Relaxed surfaces of Nb6Ni7 (R-3m)

Miller indices refer to the conventional cell with roughly a = 4.9 Å, c = 26.3 Å. A slab's termination, or an adsorbate's site, needn't be the most stable one. Unless it was free, the lattice is the bulk crystal's, which may come from another functional.

A (0001) slab (12 Nb and 14 Ni atoms), relaxed in RPBE with the first 14 atoms held:
26
Lattice="4.9134 0 0 -2.4567 4.2551 0 0 0 30.7708" pbc="T T F"
Nb 0 0 11.1
Ni 2.457 0.001 12.205
Ni 1.229 2.127 12.205
Ni 3.684 2.127 12.205
Nb 0 0 13.938
Ni 2.457 1.418 14.228
Nb 0 2.837 14.519
Ni 1.229 0.71 16.252
Ni 3.684 0.71 16.252
Ni 2.457 2.835 16.252
Nb 0 2.837 17.357
Nb 0 0 18.597
Nb 2.457 1.418 18.721
Nb 0 2.837 19.962
Ni 2.457 0.001 7.58
Ni 1.229 2.127 7.58
Ni 3.684 2.127 7.58
Nb 0 0 8.452
Nb 2.457 1.418 9.81
Nb 0 2.837 9.878
Ni 1.227 0.708 21.106
Ni 3.687 0.708 21.106
Ni 2.457 2.838 21.106
Nb 0 2.837 22.632
Ni 0 0 23.198
Nb 2.457 1.418 23.275

A (0001) slab with CO added as an adsorbate (1 C, 36 Nb, 42 Ni and 1 O atoms), relaxed in RPBE with the first 60 atoms held:
80
Lattice="0 8.5102 0 -7.37 4.2551 0 0 0 30.7708" pbc="T T F"
Ni -3.684 2.127 6.33
Ni -1.229 2.127 6.33
Ni -4.913 4.256 6.33
Ni 0 4.256 6.33
Ni -6.141 6.382 6.33
Ni -3.686 6.382 6.33
Ni -1.227 6.382 6.33
Ni -2.457 8.511 6.33
Ni -6.143 10.637 6.33
Nb 0 0 7.202
Nb -2.457 4.255 7.202
Nb -4.913 8.51 7.202
Nb -2.457 1.418 8.56
Nb -4.913 2.837 8.628
Nb 0 2.837 8.628
Nb -4.913 5.673 8.56
Nb 0 5.673 8.56
Nb -2.457 7.092 8.628
Nb 0 0 9.85
Nb -2.457 4.255 9.85
Nb -4.913 8.51 9.85
Ni -3.684 2.127 10.955
Ni -1.229 2.127 10.955
Ni -4.913 4.256 10.955
Ni 0 4.256 10.955
Ni -6.141 6.382 10.955
Ni -3.686 6.382 10.955
Ni -1.227 6.382 10.955
Ni -2.457 8.511 10.955
Ni -6.143 10.637 10.955
Nb 0 0 12.688
Nb -2.457 4.255 12.688
Nb -4.913 8.51 12.688
Ni -2.457 1.418 12.978
Ni -4.913 5.673 12.978
Ni 0 5.673 12.978
Nb -4.913 2.837 13.269
Nb 0 2.837 13.269
Nb -2.457 7.092 13.269
Ni -1.229 0.71 15.002
Ni -2.457 2.835 15.002
Ni -6.141 4.965 15.002
Ni -3.686 4.965 15.002
Ni -1.227 4.965 15.002
Ni -4.913 7.091 15.002
Ni 0 7.091 15.002
Ni -6.143 9.22 15.002
Ni -3.684 9.22 15.002
Nb -4.913 2.837 16.107
Nb 0 2.837 16.107
Nb -2.457 7.092 16.107
Nb 0 0 17.347
Nb -2.457 4.255 17.347
Nb -4.913 8.51 17.347
Nb -2.457 1.418 17.471
Nb -4.913 5.673 17.471
Nb 0 5.673 17.471
Nb -4.913 2.837 18.712
Nb 0 2.837 18.712
Nb -2.457 7.092 18.712
Ni -1.236 0.713 19.787
Ni -1.223 4.959 19.83
Ni -4.925 7.095 19.81
Ni -3.692 9.219 19.816
Ni -7.365 11.347 19.837
Ni -2.453 2.829 19.859
Ni -6.143 4.965 19.871
Ni -3.686 4.96 19.893
Ni -6.13 9.234 19.878
Nb -0.149 2.829 21.384
Nb -2.46 6.889 21.382
Nb -4.682 2.932 21.502
Ni -2.284 4.265 21.944
Ni -4.916 8.463 21.928
Ni -0.215 8.524 21.912
Nb -2.553 9.648 22.016
Nb -5.07 5.853 22.09
Nb -7.14 10.072 22.147
C -6.323 11.792 22.99
O -5.307 4.064 23.373

A (0001) slab with CO added as an adsorbate (1 C, 36 Nb, 42 Ni and 1 O atoms), relaxed in RPBE with the first 60 atoms held:
80
Lattice="0 8.5102 0 -7.37 4.2551 0 0 0 30.7708" pbc="T T F"
Ni -3.684 2.127 6.33
Ni -1.229 2.127 6.33
Ni -4.913 4.256 6.33
Ni 0 4.256 6.33
Ni -6.141 6.382 6.33
Ni -3.686 6.382 6.33
Ni -1.227 6.382 6.33
Ni -2.457 8.511 6.33
Ni -6.143 10.637 6.33
Nb 0 0 7.202
Nb -2.457 4.255 7.202
Nb -4.913 8.51 7.202
Nb -2.457 1.418 8.56
Nb -4.913 2.837 8.628
Nb 0 2.837 8.628
Nb -4.913 5.673 8.56
Nb 0 5.673 8.56
Nb -2.457 7.092 8.628
Nb 0 0 9.85
Nb -2.457 4.255 9.85
Nb -4.913 8.51 9.85
Ni -3.684 2.127 10.955
Ni -1.229 2.127 10.955
Ni -4.913 4.256 10.955
Ni 0 4.256 10.955
Ni -6.141 6.382 10.955
Ni -3.686 6.382 10.955
Ni -1.227 6.382 10.955
Ni -2.457 8.511 10.955
Ni -6.143 10.637 10.955
Nb 0 0 12.688
Nb -2.457 4.255 12.688
Nb -4.913 8.51 12.688
Ni -2.457 1.418 12.978
Ni -4.913 5.673 12.978
Ni 0 5.673 12.978
Nb -4.913 2.837 13.269
Nb 0 2.837 13.269
Nb -2.457 7.092 13.269
Ni -1.229 0.71 15.002
Ni -2.457 2.835 15.002
Ni -6.141 4.965 15.002
Ni -3.686 4.965 15.002
Ni -1.227 4.965 15.002
Ni -4.913 7.091 15.002
Ni 0 7.091 15.002
Ni -6.143 9.22 15.002
Ni -3.684 9.22 15.002
Nb -4.913 2.837 16.107
Nb 0 2.837 16.107
Nb -2.457 7.092 16.107
Nb 0 0 17.347
Nb -2.457 4.255 17.347
Nb -4.913 8.51 17.347
Nb -2.457 1.418 17.471
Nb -4.913 5.673 17.471
Nb 0 5.673 17.471
Nb -4.913 2.837 18.712
Nb 0 2.837 18.712
Nb -2.457 7.092 18.712
Ni -6.142 9.223 19.811
Ni -3.678 9.212 19.791
Ni -1.225 9.212 19.834
Ni -7.361 11.343 19.849
Ni -2.472 2.827 19.855
Ni -6.152 4.983 19.905
Ni -3.689 4.955 19.865
Ni -1.23 4.965 19.877
Ni -4.917 7.087 19.872
Nb -4.813 2.911 21.389
Nb -0.133 2.938 21.423
Nb -2.465 6.892 21.382
Ni -2.522 4.246 21.947
Ni -0.039 8.454 21.938
Ni -4.831 8.629 21.905
Nb -2.443 9.704 21.997
Nb -7.166 9.999 22.071
Nb -5.131 5.805 22.238
C -6.146 7.673 22.995
O -5.633 6.991 23.974

A (0001) slab with CO added as an adsorbate (1 C, 36 Nb, 42 Ni and 1 O atoms), relaxed in RPBE with the first 60 atoms held:
80
Lattice="0 8.5102 0 -7.37 4.2551 0 0 0 30.7708" pbc="T T F"
Ni -3.684 2.127 6.33
Ni -1.229 2.127 6.33
Ni -4.913 4.256 6.33
Ni 0 4.256 6.33
Ni -6.141 6.382 6.33
Ni -3.686 6.382 6.33
Ni -1.227 6.382 6.33
Ni -2.457 8.511 6.33
Ni -6.143 10.637 6.33
Nb 0 0 7.202
Nb -2.457 4.255 7.202
Nb -4.913 8.51 7.202
Nb -2.457 1.418 8.56
Nb -4.913 2.837 8.628
Nb 0 2.837 8.628
Nb -4.913 5.673 8.56
Nb 0 5.673 8.56
Nb -2.457 7.092 8.628
Nb 0 0 9.85
Nb -2.457 4.255 9.85
Nb -4.913 8.51 9.85
Ni -3.684 2.127 10.955
Ni -1.229 2.127 10.955
Ni -4.913 4.256 10.955
Ni 0 4.256 10.955
Ni -6.141 6.382 10.955
Ni -3.686 6.382 10.955
Ni -1.227 6.382 10.955
Ni -2.457 8.511 10.955
Ni -6.143 10.637 10.955
Nb 0 0 12.688
Nb -2.457 4.255 12.688
Nb -4.913 8.51 12.688
Ni -2.457 1.418 12.978
Ni -4.913 5.673 12.978
Ni 0 5.673 12.978
Nb -4.913 2.837 13.269
Nb 0 2.837 13.269
Nb -2.457 7.092 13.269
Ni -1.229 0.71 15.002
Ni -2.457 2.835 15.002
Ni -6.141 4.965 15.002
Ni -3.686 4.965 15.002
Ni -1.227 4.965 15.002
Ni -4.913 7.091 15.002
Ni 0 7.091 15.002
Ni -6.143 9.22 15.002
Ni -3.684 9.22 15.002
Nb -4.913 2.837 16.107
Nb 0 2.837 16.107
Nb -2.457 7.092 16.107
Nb 0 0 17.347
Nb -2.457 4.255 17.347
Nb -4.913 8.51 17.347
Nb -2.457 1.418 17.471
Nb -4.913 5.673 17.471
Nb 0 5.673 17.471
Nb -4.913 2.837 18.712
Nb 0 2.837 18.712
Nb -2.457 7.092 18.712
Ni -2.464 2.837 19.843
Ni -3.681 4.97 19.843
Ni -1.225 4.958 19.843
Ni -4.906 7.092 19.843
Ni -6.145 9.213 19.843
Ni -3.689 9.225 19.843
Ni -1.226 0.708 19.911
Ni -6.144 4.963 19.911
Ni 0 7.094 19.911
Nb 0 2.749 21.366
Nb -4.989 2.881 21.366
Nb -2.381 7.136 21.366
Ni -2.457 4.255 21.937
Ni -4.913 8.51 21.937
Nb -2.666 1.539 22.029
Nb 0 5.432 22.029
Nb -4.704 5.794 22.029
Ni 0 0 22.069
C 0 0 23.812
O 0 0 24.979

A (0001) slab (36 Nb and 42 Ni atoms), relaxed in RPBE with the first 60 atoms held:
78
Lattice="0 8.5102 0 -7.37 4.2551 0 0 0 30.7708" pbc="T T F"
Ni -3.684 2.127 6.33
Ni -1.229 2.127 6.33
Ni -4.913 4.256 6.33
Ni 0 4.256 6.33
Ni -6.141 6.382 6.33
Ni -3.686 6.382 6.33
Ni -1.227 6.382 6.33
Ni -2.457 8.511 6.33
Ni -6.143 10.637 6.33
Nb 0 0 7.202
Nb -2.457 4.255 7.202
Nb -4.913 8.51 7.202
Nb -2.457 1.418 8.56
Nb -4.913 2.837 8.628
Nb 0 2.837 8.628
Nb -4.913 5.673 8.56
Nb 0 5.673 8.56
Nb -2.457 7.092 8.628
Nb 0 0 9.85
Nb -2.457 4.255 9.85
Nb -4.913 8.51 9.85
Ni -3.684 2.127 10.955
Ni -1.229 2.127 10.955
Ni -4.913 4.256 10.955
Ni 0 4.256 10.955
Ni -6.141 6.382 10.955
Ni -3.686 6.382 10.955
Ni -1.227 6.382 10.955
Ni -2.457 8.511 10.955
Ni -6.143 10.637 10.955
Nb 0 0 12.688
Nb -2.457 4.255 12.688
Nb -4.913 8.51 12.688
Ni -2.457 1.418 12.978
Ni -4.913 5.673 12.978
Ni 0 5.673 12.978
Nb -4.913 2.837 13.269
Nb 0 2.837 13.269
Nb -2.457 7.092 13.269
Ni -1.229 0.71 15.002
Ni -2.457 2.835 15.002
Ni -6.141 4.965 15.002
Ni -3.686 4.965 15.002
Ni -1.227 4.965 15.002
Ni -4.913 7.091 15.002
Ni 0 7.091 15.002
Ni -6.143 9.22 15.002
Ni -3.684 9.22 15.002
Nb -4.913 2.837 16.107
Nb 0 2.837 16.107
Nb -2.457 7.092 16.107
Nb 0 0 17.347
Nb -2.457 4.255 17.347
Nb -4.913 8.51 17.347
Nb -2.457 1.418 17.471
Nb -4.913 5.673 17.471
Nb 0 5.673 17.471
Nb -4.913 2.837 18.712
Nb 0 2.837 18.712
Nb -2.457 7.092 18.712
Ni -6.148 4.967 19.839
Ni -4.92 7.095 19.846
Ni -6.136 9.224 19.844
Ni -3.684 9.212 19.844
Ni -1.227 9.213 19.841
Ni -7.365 11.351 19.841
Ni -2.457 2.834 19.871
Ni -3.687 4.966 19.87
Ni -1.226 4.965 19.872
Nb -4.768 2.92 21.393
Nb -0.14 2.925 21.393
Nb -2.462 6.925 21.393
Ni -7.366 4.255 21.938
Ni -4.913 8.512 21.941
Ni -2.46 4.255 21.962
Nb -5.129 5.779 22.03
Nb -2.446 9.688 22.027
Nb -7.17 10.056 22.028
